Relaxed structures from a DFT study of C on Si's site near the interface of nitrided SiO2 on 4H-SiC(11-20)

They can include metastable forms and reference structures, such as a clean host or a free molecule. Learned potentials proposed many of the starting structures, and made any amorphous part.

A periodic cell (C69H4N12O60Si106, charge -1, net moment 1 μB), relaxed in r2SCAN:
251
Lattice="10.6618 0 0 0 10.0772 0 0.2082 1.0451 27.3764" pbc="T T T"
Si 2.607 0.153 0.613
C 2.735 2.13 0.558
Si 0.962 2.894 0.652
Si 9.922 5.368 0.734
C 6.353 9.687 0.723
Si 8.062 0.426 0.764
Si 6.294 2.861 0.774
N 0.878 4.659 0.844
Si 4.644 5.298 0.798
Si 6.374 7.818 0.781
Si 0.814 7.865 0.847
N 7.869 2.191 0.868
N 6.247 4.608 0.906
N 0.973 9.618 0.877
N 4.765 7.042 0.966
N 9.892 7.096 1.117
C 0.089 2.155 2.143
C 8.948 4.596 2.148
C 3.631 9.664 2.121
Si 0.034 0.265 2.189
Si 5.399 0.262 2.194
C 5.366 2.15 2.24
Si 3.601 2.745 2.199
Si 8.925 2.717 2.183
C 3.598 4.65 2.217
Si 1.828 5.283 2.191
Si 7.212 5.258 2.216
C 7.463 7.146 2.199
C 1.893 7.164 2.199
Si 3.686 7.764 2.198
C 8.965 9.902 2.185
C 9.025 7.405 2.293
C 9.763 7.152 3.628
Si 2.723 0.215 3.702
Si 8.093 0.263 3.7
C 2.715 2.115 3.728
Si 0.941 2.757 3.713
C 0.957 4.643 3.748
Si 9.833 5.241 3.72
Si 0.932 7.799 3.715
Si 6.374 7.804 3.72
C 0.943 9.689 3.74
C 6.301 9.692 3.729
C 8.052 2.167 3.778
Si 6.283 2.77 3.766
C 6.289 4.66 3.766
Si 4.511 5.282 3.756
C 4.559 7.181 3.756
Si 8.95 7.804 5.227
Si 0.063 0.237 5.269
Si 5.406 0.234 5.259
C 0.059 2.134 5.272
C 5.387 2.13 5.292
Si 3.612 2.75 5.268
Si 8.94 2.76 5.285
C 3.615 4.644 5.288
C 8.949 4.643 5.282
Si 1.836 5.275 5.272
Si 7.177 5.28 5.286
C 1.835 7.171 5.261
C 7.186 7.173 5.287
Si 3.631 7.799 5.266
C 3.623 9.684 5.261
C 8.952 9.688 5.269
C 2.724 2.132 6.818
C 8.056 2.131 6.834
Si 0.947 2.755 6.804
Si 6.28 2.756 6.815
C 0.952 4.644 6.82
C 6.283 4.647 6.827
Si 4.505 5.276 6.816
Si 9.842 5.28 6.802
C 4.506 7.172 6.821
C 9.847 7.174 6.782
Si 0.958 7.799 6.797
Si 6.286 7.799 6.803
C 0.956 9.686 6.824
C 6.285 9.685 6.811
Si 2.73 10.315 6.802
Si 8.065 10.314 6.8
Si 1.839 5.276 8.347
C 1.846 7.172 8.343
C 7.179 7.173 8.342
Si 8.957 7.795 8.325
Si 5.397 10.318 8.338
C 5.388 2.135 8.355
C 10.722 2.131 8.356
Si 3.612 2.757 8.354
Si 8.945 2.755 8.358
C 3.615 4.646 8.359
C 8.949 4.646 8.354
Si 7.174 5.28 8.351
Si 3.621 7.798 8.35
C 3.618 9.687 8.355
C 8.953 9.683 8.352
Si 0.067 10.314 8.358
C 2.72 2.133 9.909
C 8.052 2.133 9.908
Si 0.94 2.751 9.893
Si 6.275 2.76 9.883
C 0.947 4.641 9.892
C 6.282 4.649 9.896
Si 4.507 5.279 9.887
Si 9.832 5.273 9.887
C 4.519 7.176 9.897
C 9.848 7.168 9.872
Si 0.964 7.792 9.875
Si 6.297 7.798 9.873
C 0.956 9.682 9.919
C 6.288 9.686 9.876
Si 2.732 10.314 9.897
Si 8.066 10.315 9.886
C 5.391 2.146 11.421
C 10.713 2.126 11.438
Si 3.601 2.762 11.446
C 8.933 4.638 11.441
C 3.627 4.655 11.431
Si 1.841 5.265 11.419
Si 7.159 5.283 11.429
C 1.858 7.172 11.407
C 7.187 7.18 11.41
Si 3.639 7.797 11.437
Si 8.974 7.796 11.408
C 8.95 9.688 11.436
Si 5.409 10.321 11.404
Si 8.928 2.744 11.453
C 3.62 9.694 11.451
Si 10.727 10.306 11.466
Si 9.851 5.28 12.949
C 9.896 7.168 12.947
C 6.303 9.69 12.948
C 2.674 2.141 13.034
C 8.028 2.123 13.039
Si 0.898 2.718 13.003
Si 6.258 2.767 12.975
C 0.938 4.622 12.972
C 6.273 4.658 13.015
Si 4.488 5.287 12.989
C 4.562 7.169 13.01
Si 1.004 7.786 12.961
Si 6.329 7.795 12.965
Si 2.715 10.333 12.996
Si 8.081 10.295 13.001
C 0.96 9.674 13.077
N 2.02 7.103 14.233
N 10.584 2.002 14.325
N 5.232 2.139 14.258
N 3.499 4.623 14.309
N 7.331 7.136 14.271
N 9.019 9.577 14.346
Si 1.887 5.367 14.403
Si 8.946 7.815 14.425
Si 5.355 10.451 14.365
Si 8.999 2.762 14.531
Si 3.648 2.87 14.46
C 9.004 4.666 14.543
Si 7.247 5.377 14.46
Si 3.596 7.818 14.47
C 3.658 9.683 14.476
Si 10.609 10.326 14.563
H 3.148 10.039 15.381
O 6.348 10.101 15.583
O 0.923 5.154 15.727
O 9.653 7.111 15.74
H 8.422 2.27 15.802
O 6.469 4.932 15.812
Si 9.982 5.5 15.911
O 4.182 7.317 15.905
O 3.138 2.52 15.989
O 0.447 9.899 16.091
O 4.151 4.678 17.12
Si 5.734 5.044 17.227
Si 6.388 10.009 17.164
Si 3.323 3.32 17.403
O 9.532 5.067 17.408
Si 4.628 7.59 17.43
O 5.129 9.114 17.631
O 7.767 9.335 17.599
Si 0.533 9.975 17.726
O 6.399 1.409 17.767
O 5.829 6.558 17.773
O 0.396 1.448 18.134
O 1.89 3.586 18.074
O 6.393 3.99 18.254
O 1.952 9.436 18.293
O 4.202 2.496 18.498
O 3.409 7.328 18.459
O 10.073 9.156 18.58
Si 5.81 2.554 18.713
Si 0.939 2.674 19.017
Si 9.855 5.03 18.991
Si 8.518 9.285 19.023
O 0.417 6.048 19.322
O 10.306 3.542 19.437
Si 2.74 8.494 19.358
O 7.882 8.023 19.802
O 8.6 5.496 19.916
O 8.248 10.59 19.956
O 3.951 9.269 20.091
O 6.27 2.305 20.224
O 1.81 2.189 20.283
O 1.777 7.892 20.514
Si 0.644 6.777 20.757
Si 8.415 6.868 20.788
Si 7.182 1.198 20.979
O 9.887 7.401 21.243
Si 4.549 9.766 21.507
O 6.138 10.128 21.48
O 3.748 1.049 21.811
Si 2.355 1.849 21.755
O 1.015 5.691 21.903
O 7.437 6.651 22.045
O 8.018 1.979 22.125
O 1.186 0.978 22.466
O 2.669 3.174 22.634
O 9.653 4.112 22.635
O 4.265 8.607 22.594
O 6.973 4.247 22.93
Si 8.288 3.295 23.047
Si 10.82 5.135 23.173
Si 6.813 5.819 23.313
O 5.275 6.322 23.573
Si 4.866 7.881 23.912
O 10.166 6.347 23.982
Si 1.004 10.852 24.065
Si 2.328 3.39 24.207
O 1.179 4.508 24.241
O 6.297 8.553 24.17
O 10.106 10.8 24.392
O 1.826 9.557 24.522
O 8.53 2.823 24.578
O 7.677 5.997 24.677
O 1.692 2.036 24.815
O 8.874 8.277 24.954
O 7.551 10.541 24.991
O 3.601 3.785 25.096
Si 9.088 6.682 25.123
Si 8.87 1.369 25.201
O 3.867 8.152 25.169
Si 7.434 8.957 25.219
Si 2.713 9.124 25.807
Si 4.057 4.012 26.635
O 9.536 6.19 26.592
O 3.32 10.419 26.634
O 7.036 8.405 26.67
O 9.173 1.331 26.768
O 5.607 3.488 26.822
H 0.426 3.621 26.793
O 1.672 8.376 26.805
O 4.146 5.643 26.861
H 6.009 11.017 27.195

A periodic cell (C69H4N12O60Si106, charge -1, net moment 1 μB), relaxed in r2SCAN:
251
Lattice="10.6618 0 0 0 10.0772 0 0.2082 1.0451 27.3764" pbc="T T T"
Si 2.652 0.186 0.606
C 2.72 2.144 0.562
Si 0.935 2.924 0.644
Si 6.203 7.758 0.749
C 6.323 9.639 0.714
Si 8.057 0.274 0.766
Si 6.284 2.803 0.785
Si 4.593 5.273 0.764
Si 9.9 5.487 0.766
N 4.56 7.028 0.838
Si 0.932 7.889 0.822
N 7.873 2.059 0.927
N 6.211 4.553 0.889
N 0.839 4.694 0.869
N 1.034 9.64 0.864
N 9.987 7.255 1.07
C 0.046 2.132 2.134
C 8.902 4.661 2.125
C 3.635 9.654 2.125
Si 0.106 0.235 2.193
Si 5.398 0.234 2.199
C 5.352 2.118 2.245
Si 3.593 2.744 2.2
Si 8.914 2.763 2.167
C 3.582 4.635 2.212
Si 1.821 5.291 2.203
Si 7.127 5.305 2.2
C 7.048 7.096 2.178
C 1.891 7.167 2.231
Si 3.659 7.736 2.192
C 9.068 9.512 2.193
C 9.439 7.95 2.271
C 9.825 7.272 3.618
Si 2.743 0.221 3.709
Si 8.091 0.178 3.715
C 2.7 2.122 3.725
C 8.079 2.109 3.735
Si 0.921 2.764 3.717
C 0.923 4.663 3.745
Si 9.797 5.321 3.679
Si 0.976 7.813 3.748
Si 6.299 7.754 3.685
C 6.296 9.663 3.73
Si 6.28 2.74 3.757
C 6.277 4.621 3.769
Si 4.499 5.269 3.755
C 4.494 7.165 3.777
C 0.973 9.7 3.758
Si 8.937 7.805 5.218
Si 0.071 0.239 5.279
Si 5.408 0.22 5.261
C 0.057 2.134 5.274
C 5.385 2.115 5.289
Si 3.607 2.747 5.268
Si 8.945 2.756 5.264
C 3.599 4.634 5.288
C 8.942 4.658 5.252
Si 1.824 5.274 5.277
Si 7.16 5.277 5.271
C 1.836 7.168 5.295
C 7.169 7.167 5.266
Si 3.614 7.788 5.281
C 3.625 9.68 5.268
C 8.956 9.684 5.282
C 2.72 2.128 6.819
C 8.054 2.137 6.818
Si 0.944 2.755 6.808
Si 6.273 2.755 6.81
C 0.941 4.642 6.821
C 6.274 4.643 6.823
Si 4.497 5.273 6.813
Si 9.829 5.277 6.792
C 4.505 7.168 6.826
C 9.832 7.17 6.776
Si 0.946 7.794 6.807
Si 6.285 7.79 6.793
C 0.952 9.683 6.829
C 6.286 9.679 6.813
Si 2.729 10.311 6.805
Si 8.059 10.316 6.804
C 8.941 4.645 8.347
Si 1.831 5.275 8.348
Si 7.165 5.277 8.346
C 1.838 7.17 8.349
C 7.173 7.17 8.34
Si 8.947 7.792 8.321
Si 5.394 10.314 8.338
C 5.385 2.132 8.352
C 10.717 2.13 8.356
Si 3.608 2.755 8.354
Si 8.94 2.756 8.352
C 3.608 4.644 8.359
Si 3.617 7.794 8.352
C 3.615 9.684 8.357
C 8.949 9.683 8.352
Si 0.063 10.313 8.362
C 2.716 2.131 9.91
C 8.048 2.132 9.903
Si 0.936 2.75 9.893
Si 6.27 2.759 9.88
C 0.941 4.639 9.892
C 6.276 4.648 9.893
Si 4.501 5.277 9.886
Si 9.826 5.271 9.882
C 4.513 7.174 9.899
C 9.841 7.167 9.87
Si 0.959 7.791 9.878
Si 6.291 7.796 9.871
C 0.952 9.681 9.92
C 6.283 9.684 9.877
Si 2.728 10.312 9.899
Si 8.062 10.313 9.886
C 5.387 2.144 11.419
C 10.709 2.126 11.438
Si 8.924 2.743 11.45
Si 3.597 2.761 11.447
C 8.928 4.638 11.438
C 3.622 4.654 11.431
Si 1.836 5.264 11.418
Si 7.154 5.282 11.426
C 1.853 7.171 11.409
C 7.181 7.179 11.409
Si 3.635 7.796 11.438
Si 8.969 7.795 11.406
C 8.945 9.688 11.435
Si 5.404 10.319 11.404
C 3.616 9.693 11.452
Si 10.723 10.305 11.467
Si 9.847 5.28 12.947
C 9.892 7.167 12.945
C 6.299 9.69 12.949
C 2.67 2.141 13.037
C 8.024 2.123 13.035
Si 0.894 2.718 13.003
Si 6.254 2.768 12.972
C 0.934 4.622 12.972
C 6.27 4.658 13.012
Si 4.484 5.286 12.988
C 4.558 7.169 13.011
Si 1 7.785 12.962
Si 6.324 7.794 12.964
Si 2.712 10.333 12.998
Si 8.076 10.295 13
C 0.956 9.674 13.077
N 2.017 7.103 14.234
N 10.579 2.002 14.323
N 5.229 2.14 14.256
N 3.496 4.624 14.31
N 7.328 7.137 14.269
N 9.014 9.576 14.344
Si 1.884 5.367 14.402
Si 8.942 7.814 14.422
Si 5.355 10.453 14.367
Si 8.995 2.762 14.529
Si 3.647 2.871 14.464
C 9.001 4.667 14.543
Si 7.244 5.378 14.457
Si 3.593 7.818 14.471
C 3.657 9.684 14.479
Si 10.603 10.326 14.56
H 3.146 10.039 15.384
O 6.353 10.118 15.585
O 0.922 5.152 15.725
O 9.65 7.112 15.737
H 8.416 2.27 15.799
O 6.462 4.936 15.806
Si 9.982 5.501 15.91
O 4.177 7.32 15.907
O 3.15 2.522 15.998
O 0.437 9.9 16.087
O 4.152 4.687 17.127
Si 5.736 5.054 17.225
Si 6.391 10.022 17.167
Si 3.333 3.324 17.413
O 9.545 5.072 17.412
Si 4.631 7.6 17.428
O 5.13 9.124 17.622
O 7.768 9.346 17.608
Si 0.525 9.98 17.72
O 6.404 1.418 17.779
O 5.834 6.57 17.767
O 0.384 1.454 18.125
O 1.898 3.581 18.081
O 6.404 4.005 18.249
O 1.949 9.444 18.274
O 4.217 2.512 18.514
O 3.42 7.344 18.466
O 10.073 9.159 18.583
Si 5.826 2.572 18.721
Si 0.94 2.669 19.017
Si 9.873 5.037 18.995
Si 8.52 9.295 19.032
O 0.436 6.053 19.33
Si 2.743 8.519 19.349
O 10.317 3.549 19.445
O 7.88 8.034 19.813
O 8.617 5.508 19.914
O 8.261 10.602 19.966
O 3.944 9.325 20.064
O 6.305 2.342 20.23
O 1.805 2.161 20.278
O 1.785 7.918 20.509
Si 0.657 6.799 20.759
Si 8.428 6.876 20.788
Si 7.202 1.224 20.988
O 9.897 7.422 21.236
Si 4.552 9.786 21.488
O 6.136 10.165 21.469
O 3.735 1.05 21.842
Si 2.335 1.836 21.759
O 1.024 5.729 21.92
O 7.465 6.635 22.05
O 8.047 1.991 22.14
O 1.164 0.964 22.467
O 4.286 8.583 22.532
O 2.623 3.172 22.63
O 9.685 4.135 22.685
O 7.006 4.24 22.976
Si 8.327 3.294 23.081
Si 0.181 5.181 23.202
Si 6.844 5.819 23.327
O 5.303 6.323 23.571
Si 4.911 7.895 23.858
O 10.184 6.396 24.007
O 6.349 8.575 24.063
Si 0.993 10.846 24.069
Si 2.309 3.395 24.208
O 1.227 4.577 24.264
O 10.097 10.733 24.401
O 1.883 9.598 24.529
O 8.584 2.798 24.606
O 7.703 6.017 24.691
O 1.602 2.074 24.811
O 8.854 8.321 24.994
O 7.519 10.559 25.026
O 3.611 3.708 25.087
Si 9.096 6.734 25.14
O 3.951 8.213 25.128
Si 8.879 1.328 25.217
Si 7.39 8.966 25.214
Si 2.812 9.177 25.792
Si 4.058 3.971 26.624
O 9.543 6.286 26.621
O 6.891 8.384 26.617
O 3.38 10.499 26.604
O 9.195 1.246 26.789
O 5.602 3.427 26.828
H 0.403 3.658 26.783
O 4.124 5.598 26.824
O 1.813 8.4 26.802
H 6.02 11.054 27.193

A periodic cell (C69H4N12O60Si106, charge +1, net moment 1 μB), relaxed in r2SCAN:
251
Lattice="10.6618 0 0 0 10.0772 0 0.2082 1.0451 27.3764" pbc="T T T"
C 2.708 2.154 0.543
Si 2.624 0.183 0.579
Si 0.915 2.897 0.624
Si 7.993 0.393 0.675
Si 9.875 5.411 0.747
Si 6.229 7.855 0.666
C 6.279 9.715 0.671
Si 6.274 2.861 0.772
Si 4.621 5.288 0.771
Si 0.878 7.918 0.824
N 0.99 9.642 0.847
N 7.862 2.136 0.904
N 6.251 4.622 0.889
N 0.82 4.688 0.862
N 4.696 7.04 0.924
N 9.817 7.3 1.12
C 8.8 7.957 1.791
C 0.017 2.098 2.126
C 7.422 7.278 2.068
C 8.933 9.5 2.079
C 3.614 9.666 2.106
Si 0.05 0.199 2.169
Si 5.367 0.277 2.184
C 5.348 2.158 2.228
Si 3.579 2.753 2.188
Si 8.911 2.755 2.181
C 3.589 4.654 2.201
C 8.94 4.652 2.156
Si 1.817 5.273 2.2
Si 7.216 5.319 2.177
C 1.86 7.158 2.199
Si 3.662 7.764 2.19
Si 2.723 0.217 3.7
Si 8.06 0.186 3.713
C 2.703 2.11 3.711
C 8.075 2.105 3.729
Si 0.926 2.724 3.722
Si 6.284 2.767 3.744
C 0.96 4.611 3.742
C 6.31 4.687 3.731
Si 4.51 5.277 3.75
C 4.558 7.18 3.732
Si 6.355 7.824 3.711
C 0.934 9.675 3.731
C 6.279 9.694 3.709
Si 9.849 5.23 3.765
Si 1 7.791 3.771
C 9.969 7.072 3.949
C 3.623 9.683 5.249
Si 0.067 0.224 5.285
Si 5.4 0.242 5.268
C 0.059 2.114 5.271
C 5.396 2.139 5.271
Si 3.611 2.747 5.268
Si 8.945 2.725 5.291
C 3.626 4.636 5.276
C 8.942 4.611 5.281
Si 1.848 5.256 5.285
Si 7.179 5.275 5.287
C 1.888 7.158 5.288
C 7.193 7.172 5.258
Si 3.661 7.795 5.285
Si 8.957 7.792 5.312
C 8.951 9.671 5.259
C 2.73 2.125 6.808
C 8.056 2.119 6.824
Si 0.952 2.745 6.817
Si 6.282 2.755 6.821
C 0.956 4.634 6.816
C 6.289 4.644 6.817
Si 4.512 5.269 6.824
Si 9.842 5.258 6.824
C 4.524 7.166 6.821
C 9.854 7.156 6.833
Si 0.972 7.783 6.824
Si 6.293 7.794 6.812
C 0.957 9.672 6.818
C 6.284 9.68 6.799
Si 2.732 10.309 6.811
Si 8.06 10.308 6.817
C 5.392 2.13 8.346
C 7.184 7.167 8.338
C 3.62 9.681 8.349
C 8.954 9.676 8.349
Si 5.397 10.314 8.348
C 0.064 2.122 8.352
Si 8.948 2.745 8.37
Si 3.616 2.751 8.363
C 3.619 4.64 8.353
C 8.95 4.634 8.357
Si 1.843 5.267 8.361
Si 7.177 5.273 8.361
C 1.855 7.162 8.351
Si 3.629 7.791 8.364
Si 8.959 7.788 8.367
Si 0.07 10.306 8.371
C 2.724 2.127 9.905
C 8.054 2.127 9.905
Si 0.944 2.745 9.904
Si 6.277 2.756 9.89
C 0.95 4.634 9.892
C 6.285 4.645 9.892
Si 4.51 5.273 9.897
Si 9.835 5.264 9.904
C 4.521 7.171 9.898
C 9.852 7.16 9.889
Si 0.968 7.786 9.893
Si 6.297 7.793 9.884
C 0.958 9.675 9.916
C 6.289 9.681 9.873
Si 2.734 10.309 9.907
Si 8.066 10.311 9.899
C 5.393 2.141 11.417
C 10.715 2.121 11.437
C 3.629 4.65 11.43
C 8.934 4.633 11.445
Si 1.843 5.26 11.431
Si 7.161 5.279 11.439
C 1.86 7.167 11.412
C 7.188 7.176 11.41
Si 3.641 7.792 11.449
Si 8.975 7.792 11.428
C 3.622 9.689 11.449
C 8.951 9.684 11.436
Si 5.409 10.317 11.412
Si 8.931 2.739 11.464
Si 3.603 2.758 11.455
Si 10.728 10.301 11.477
C 6.303 9.687 12.948
C 2.677 2.139 13.033
C 8.03 2.121 13.038
Si 0.901 2.715 13.011
Si 6.261 2.765 12.98
C 0.939 4.619 12.974
C 6.275 4.655 13.014
Si 4.491 5.284 12.997
Si 9.852 5.277 12.963
C 4.562 7.167 13.011
C 9.897 7.164 12.955
Si 1.005 7.782 12.973
Si 6.328 7.792 12.974
Si 2.715 10.331 13.004
Si 8.08 10.293 13.01
C 0.96 9.671 13.075
N 2.023 7.1 14.234
N 10.584 1.999 14.322
N 5.232 2.136 14.253
N 3.499 4.62 14.307
N 7.332 7.133 14.27
N 9.019 9.575 14.343
Si 1.889 5.365 14.412
Si 8.944 7.814 14.437
Si 5.357 10.45 14.373
Si 9.001 2.76 14.54
Si 3.651 2.868 14.469
C 9.005 4.664 14.549
Si 7.247 5.375 14.47
Si 3.597 7.816 14.48
C 3.66 9.681 14.479
Si 10.608 10.324 14.568
H 3.149 10.038 15.384
O 6.358 10.108 15.583
O 0.923 5.151 15.728
O 9.653 7.11 15.745
H 8.419 2.26 15.804
O 6.464 4.93 15.812
Si 9.984 5.5 15.923
O 4.186 7.313 15.906
O 3.144 2.518 15.992
O 0.444 9.891 16.085
O 4.15 4.681 17.119
Si 5.733 5.047 17.232
Si 6.389 10.016 17.168
Si 3.324 3.324 17.409
O 9.536 5.07 17.419
Si 4.631 7.593 17.434
O 5.129 9.118 17.623
O 7.771 9.346 17.603
Si 0.526 9.978 17.721
O 6.394 1.414 17.774
O 5.833 6.562 17.775
O 0.375 1.454 18.112
O 1.883 3.589 18.063
O 6.396 3.996 18.258
O 1.951 9.45 18.279
O 4.201 2.507 18.511
O 3.411 7.338 18.462
O 10.075 9.157 18.586
Si 5.809 2.563 18.718
Si 0.928 2.674 18.996
Si 9.857 5.031 19.002
Si 8.521 9.293 19.025
O 0.418 6.048 19.342
Si 2.737 8.511 19.345
O 10.306 3.543 19.447
O 7.883 8.032 19.807
O 8.6 5.498 19.927
O 8.252 10.595 19.968
O 3.944 9.305 20.07
O 6.274 2.318 20.232
O 1.807 2.173 20.254
O 1.775 7.918 20.511
Si 0.649 6.799 20.76
Si 8.418 6.875 20.783
Si 7.183 1.208 20.978
O 9.885 7.403 21.263
Si 4.543 9.785 21.484
O 6.132 10.143 21.491
Si 2.347 1.851 21.722
O 3.74 1.06 21.829
O 1.032 5.736 21.934
O 8.023 1.989 22.137
O 7.441 6.662 22.052
O 1.172 0.984 22.444
O 2.636 3.183 22.609
O 9.65 4.157 22.649
O 4.231 8.61 22.56
Si 8.294 3.315 23.033
O 6.968 4.254 22.953
Si 10.829 5.167 23.18
Si 6.807 5.83 23.3
O 5.268 6.329 23.574
Si 4.85 7.89 23.859
O 10.191 6.364 24.041
Si 0.996 10.858 24.03
O 6.277 8.589 24.096
Si 2.311 3.388 24.175
O 1.178 4.519 24.256
O 10.101 10.78 24.384
O 1.812 9.562 24.512
O 8.555 2.845 24.578
O 7.663 6.029 24.683
O 1.672 2.039 24.805
O 8.85 8.325 24.938
O 7.521 10.579 24.981
O 3.595 3.761 25.075
Si 9.062 6.731 25.101
Si 7.396 8.99 25.144
Si 8.866 1.376 25.152
O 3.881 8.169 25.154
Si 2.725 9.138 25.765
Si 4.044 4.015 26.597
O 9.47 6.33 26.635
O 6.963 8.433 26.601
O 3.325 10.431 26.62
O 9.158 1.305 26.745
O 5.597 3.493 26.824
H 0.372 3.654 26.766
O 4.132 5.642 26.838
O 1.685 8.392 26.799
H 5.94 11.103 27.161
